Relaxed structures from a DFT study of these cases:
- an inhibitor layer of chlorotrimethylsilane (bound by SiMe3Cl + H* → SiC3H9* + HCl) on amorphous HfO2 with 6.7 OH per nm²
- a full inhibitor layer of chlorotrimethylsilane (bound by SiMe3Cl + H* → SiC3H9* + HCl) on amorphous HfO2 with 6.7 OH per nm²

They can include metastable forms and reference structures, such as a clean host or a free molecule. Learned potentials proposed many of the starting structures, and made any amorphous part.

A slab (H14Hf28O63), relaxed in r2SCAN+rVV10 with the first 49 atoms held:
105
Lattice="11.0452 0 0 -0.3012 10.8186 0 0 0 30" pbc="T T F"
H 3.936 6.808 6
O 4.147 7.473 6.655
H 0.503 1.544 7.021
H 2.618 3.776 7.005
O 1.034 0.885 7.479
O 1.971 3.436 7.627
H 6.892 8.544 7.691
O 1.544 9.102 7.87
O 9.528 8.735 8.066
Hf 3.057 7.979 8.209
H 4.377 10.627 8.22
O 2.018 6.307 8.3
O 4.565 9.685 8.312
O 6.901 8.257 8.61
Hf -0.088 9.996 8.559
O 10.165 4.413 8.75
Hf 2.333 1.742 8.914
O 4.261 1.958 8.916
Hf 1.026 4.792 8.981
H 6.879 6.044 8.958
O 9.872 0.572 9.287
O 6.962 5.309 9.578
O 7.571 2.533 9.751
Hf 8.725 8.243 9.782
O 1.72 0.124 9.932
Hf 5.617 9.168 10.042
O 1.548 3.061 10.13
Hf 8.717 4.309 10.109
O 3.958 7.954 10.117
Hf 5.618 2.347 10.356
O 9.403 6.454 10.389
O 10.53 9.066 10.431
O 5.564 0.263 10.567
Hf 8.797 1.012 10.78
O 7.66 9.826 10.836
O 0.983 5.385 10.872
O 5.046 4.194 10.951
O 6.887 7.56 10.973
O 9.74 2.813 11.216
Hf 6.206 5.764 11.69
O 1.466 8.172 11.661
Hf 0.733 10.249 11.7
Hf -0.152 6.857 11.828
Hf 0.517 3.438 11.92
O 7.726 4.499 11.956
O 4.279 2.079 12.061
O 6.846 1.814 12.203
Hf 3.387 7.977 12.179
O 5.192 9.052 12.168
O 9.957 0.163 12.263
O 0.979 1.477 12.338
O 4.173 6.113 12.329
O 2.797 10.177 12.549
Hf 5.153 0.3 12.635
O 10.297 5.037 12.595
Hf 7.383 8.697 12.744
Hf 4.025 4.008 12.763
O 9.407 8.09 12.79
O 2.09 3.866 13.161
O 6.733 6.884 13.466
O 6.69 10.459 13.488
Hf 7.48 3.124 13.611
O 5.769 4.237 13.61
O 0.451 9.903 13.728
O 0.39 6.869 13.918
Hf 10.789 1.062 13.99
O -0.071 3.154 14.231
O 3.021 8.107 14.241
O 8.86 1.724 14.261
O 4.433 0.148 14.532
Hf 10.224 5.151 14.581
O 8.28 4.697 14.801
Hf 10.158 8.593 14.752
O 7.941 8.763 14.833
Hf 2.248 10.082 14.761
H 5.798 4.865 14.928
O 3.203 5.192 15.014
Hf 7.913 0.127 15.142
O 1.573 1.224 15.07
O 6.563 1.86 15.094
Hf 1.863 3.326 15.165
O 3.901 2.852 15.322
Hf 7.417 6.695 15.375
Hf 1.933 6.797 15.373
O 9.629 10.518 15.393
O 9.458 6.837 15.62
O 0.747 5.047 15.82
O 5.881 5.308 15.845
O 0.995 8.616 15.858
Hf 4.932 1.318 16.092
O 3.114 10.673 16.71
O 6.249 10.694 16.713
Hf 4.189 4.666 16.805
O 6.628 7.655 16.947
H 6.156 9.763 16.997
O 2.964 6.456 17.162
O 2.35 3.588 17.251
H 6.035 7.154 17.525
H 2.511 10.736 17.456
O 5.064 2.8 17.614
H 1.679 4.164 17.637
H 3.166 6.915 17.981
H 5.558 2.815 18.434
O 4.907 5.533 18.49
H 5.637 5.209 19.017

A slab (C6H30Hf28O63Si2), relaxed in r2SCAN+rVV10 with the first 49 atoms held:
129
Lattice="11.0452 0 0 -0.3012 10.8186 0 0 0 30" pbc="T T F"
H 3.936 6.808 6
O 4.147 7.473 6.655
H 0.503 1.544 7.021
H 2.618 3.776 7.005
O 1.034 0.885 7.479
O 1.971 3.436 7.627
H 6.892 8.544 7.691
O 1.544 9.102 7.87
O 9.528 8.735 8.066
Hf 3.057 7.979 8.209
H 4.377 10.627 8.22
O 2.018 6.307 8.3
O 4.565 9.685 8.312
O 6.901 8.257 8.61
Hf -0.088 9.996 8.559
O 10.165 4.413 8.75
Hf 2.333 1.742 8.914
O 4.261 1.958 8.916
Hf 1.026 4.792 8.981
H 6.879 6.044 8.958
O 9.872 0.572 9.287
O 6.962 5.309 9.578
O 7.571 2.533 9.751
Hf 8.725 8.243 9.782
O 1.72 0.124 9.932
Hf 5.617 9.168 10.042
O 1.548 3.061 10.13
Hf 8.717 4.309 10.109
O 3.958 7.954 10.117
Hf 5.618 2.347 10.356
O 9.403 6.454 10.389
O 10.53 9.066 10.431
O 5.564 0.263 10.567
Hf 8.797 1.012 10.78
O 7.66 9.826 10.836
O 0.983 5.385 10.872
O 5.046 4.194 10.951
O 6.887 7.56 10.973
O 9.74 2.813 11.216
Hf 6.206 5.764 11.69
O 1.466 8.172 11.661
Hf 0.733 10.249 11.7
Hf -0.152 6.857 11.828
Hf 0.517 3.438 11.92
O 7.726 4.499 11.956
O 4.279 2.079 12.061
O 6.846 1.814 12.203
Hf 3.387 7.977 12.179
O 5.192 9.052 12.168
O 9.965 0.175 12.262
O 0.995 1.49 12.348
O 4.181 6.12 12.352
Hf 5.162 0.299 12.631
O 10.289 5.043 12.597
O 2.787 10.186 12.55
Hf 7.387 8.702 12.741
Hf 4.046 3.959 12.821
O 9.407 8.103 12.789
O 2.079 3.982 13.154
O 6.75 6.894 13.472
O 6.705 10.469 13.477
Hf 7.489 3.148 13.594
O 5.808 4.307 13.621
O 0.446 9.912 13.731
O 0.378 6.884 13.919
Hf 10.789 1.071 13.994
O -0.057 3.163 14.212
O 3.001 8.11 14.238
O 8.864 1.745 14.274
O 4.468 0.062 14.53
Hf 10.229 5.162 14.581
Hf 10.148 8.611 14.749
O 8.287 4.708 14.823
O 7.944 8.776 14.835
Hf 2.25 10.083 14.754
O 3.883 2.802 14.926
O 6.547 1.89 15.04
H 5.789 4.89 14.978
Hf 7.903 0.15 15.138
O 1.561 1.233 15.08
Hf 1.873 3.341 15.12
O 3.216 5.222 15.12
Hf 7.431 6.709 15.371
Hf 1.908 6.818 15.369
O 9.622 10.533 15.398
O 9.465 6.851 15.625
O 0.756 5.051 15.81
O 5.875 5.343 15.897
O 0.989 8.634 15.866
Hf 4.872 1.408 15.971
O 3.099 10.749 16.694
O 6.217 10.799 16.696
Hf 4.177 4.819 16.898
O 6.653 7.706 16.938
H 6.09 9.883 17.002
H 10.442 2.895 17.199
O 2.492 3.499 17.187
O 2.957 6.603 17.18
H 2.78 0.013 17.423
H 0.222 1.348 17.436
O 5.08 2.906 17.474
H 6.08 7.194 17.519
C -0.018 2.302 17.912
H 5.868 3.021 18.013
H 3.003 7.14 17.974
Si 1.5 3.224 18.495
H 0.442 5.453 18.552
O 4.895 5.481 18.633
H 10.37 2.095 18.762
H 4.47 8.496 19.134
H 2.76 1.235 19.326
C 1.002 4.846 19.266
H 7.351 7.247 19.456
H 1.877 5.418 19.582
C 2.459 2.205 19.729
H 3.371 2.729 20.025
Si 5.142 6.268 20.043
H 3.119 7.749 20.016
C 4.205 7.896 20.011
H 0.377 4.683 20.148
H 7.537 5.676 20.239
C 6.965 6.608 20.254
H 1.87 2.02 20.631
H 4.439 8.499 20.892
H 7.165 7.103 21.208
H 3.463 5.007 21.385
H 5.063 4.275 21.515
C 4.53 5.228 21.469
H 4.688 5.739 22.422
